Relaxed point defects in Gd2Mo4O15 (P-1)

Each is one defect in a periodic cell, named by the atoms that it adds and removes. Nearby atoms may have rearranged, and its site needn't be the most stable one. Unless it was free, the lattice is the bulk crystal's, which may come from another functional.

One O vacancy (Gd12Mo24O89), relaxed in r2SCAN:
125
Lattice="-5.7709 -10.3408 0.0034 -17.1034 -16.375 -9.9285 1.5848 -16.3395 -9.918" pbc="T T T"
O -17.576 -36.534 -19.247
Mo -15.515 -33.175 -18.069
Gd -18.891 -35.193 -17.855
O -17.166 -33.603 -17.814
O -15.831 -31.153 -17.645
O -20.413 -36.589 -16.554
O -17.103 -36.216 -16.456
O -15.04 -33.136 -16.103
O -19.016 -34.111 -15.81
Gd -11.36 -29.906 -15.795
O -13.209 -28.503 -15.412
Mo -10.04 -26.281 -15.341
Mo -14.491 -27.337 -15.15
O -13.108 -31.302 -15.037
O -10.088 -28.053 -15.034
O -19.119 -31.435 -14.751
Mo -14.62 -32.118 -14.687
O -15.984 -28.162 -14.741
O -15.898 -30.959 -14.414
Mo -19.052 -33.18 -14.336
Gd -17.753 -29.528 -14.023
O -14.021 -26.318 -13.767
O -10.258 -25.454 -13.807
O -5.609 -23.04 -13.689
O -14.735 -23.295 -13.436
O -11.819 -23.086 -13.4
O -10.912 -29.798 -13.294
O -20.267 -29.695 -13.258
O -8.696 -22.852 -13.28
O -8.788 -27.878 -12.401
O -17.787 -27.8 -12.416
O -13.055 -28.238 -12.239
O -11.902 -20.372 -12.075
O -2.496 -20.409 -12.114
O -17.371 -24.886 -11.967
Mo -12.023 -29.706 -11.929
Mo -21.391 -29.616 -11.899
Gd -10.302 -24.172 -11.881
O -7.296 -20.764 -11.895
O -16.601 -20.736 -11.885
Mo -13.639 -26.461 -11.777
O -8.024 -25.095 -11.809
O -6.244 -27.162 -11.731
O -12.572 -25.115 -11.738
Gd -6.76 -23.092 -11.676
Gd -16.145 -22.988 -11.671
O -5.084 -24.714 -11.614
O -15.449 -26.474 -11.415
Mo -7.9 -26.833 -11.311
Mo -17.331 -26.607 -11.245
O -4.826 -21.793 -11.112
O -14.117 -21.872 -11.039
Mo -3.157 -21.328 -10.764
Mo -12.486 -21.307 -10.704
O -8.823 -22.75 -10.569
O -18.202 -22.669 -10.547
O -11.462 -22.713 -10.452
O -9.982 -26.017 -10.379
O -19.016 -25.898 -10.393
O -14.766 -19.096 -10.384
O -5.442 -19.125 -10.412
O -4.335 -26.716 -9.949
O -7.622 -16.498 -9.899
O -15.766 -23.958 -9.581
O -2.204 -17.058 -9.585
O -11.643 -17.107 -9.513
O -6.518 -23.931 -9.422
O -9.847 -20.245 -9.412
O -3.176 -20.279 -9.318
O -12.539 -20.266 -9.248
Mo -18.21 -21.656 -9.079
Mo -8.862 -21.678 -9.129
O -7.207 -21.186 -8.807
O -16.532 -21.232 -8.748
Mo -13.376 -16.317 -8.625
Mo -4.141 -16.213 -8.629
O -15.103 -16.022 -8.481
O -16.339 -18.376 -8.286
Gd -14.609 -19.975 -8.11
Gd -5.257 -19.962 -8.143
O -6.909 -18.369 -8.141
Mo -7.726 -16.836 -8.142
O -5.77 -15.879 -8.111
O -14.049 -22.279 -7.957
O -4.022 -17.933 -8.038
O -9.393 -17.29 -7.985
Mo -9.229 -13.416 -8.001
O -4.726 -22.272 -7.943
Gd -11.081 -18.855 -7.938
O -13.373 -17.973 -7.888
Mo 0.122 -13.422 -7.918
O -18.848 -22.628 -7.763
O -9.48 -22.61 -7.77
O -8.14 -14.79 -7.748
O -3.216 -15.135 -7.605
O -12.665 -15.213 -7.477
O -10.378 -13.356 -6.656
O -12.635 -20.256 -6.568
O -9.274 -19.881 -6.628
O -0.987 -13.377 -6.529
O -6.381 -20.027 -6.114
O -15.809 -19.925 -6.096
O -7.414 -16.742 -6.09
O -11.213 -17.782 -5.894
Gd -3.585 -13.551 -5.891
Mo -2.232 -9.919 -5.475
O -5.493 -12.19 -5.446
O -5.268 -15.007 -5.184
Mo -6.708 -10.966 -5.155
O -2.339 -11.674 -5.079
O -11.236 -15.059 -4.913
Mo -6.853 -15.672 -4.793
O -8.26 -11.673 -4.753
O -8.061 -14.427 -4.551
Mo -11.363 -16.794 -4.462
Gd -9.981 -13.172 -4.119
O -2.413 -8.964 -4.02
O -6.148 -9.913 -3.807
O -4.299 -6.81 -3.327
O -0.978 -6.328 -3.333
O -5.39 -11.866 -2.235
Gd -2.485 -7.749 -2.032
O -4.19 -9.372 -1.893
Mo -5.83 -9.876 -1.819
O -3.778 -6.426 -0.549
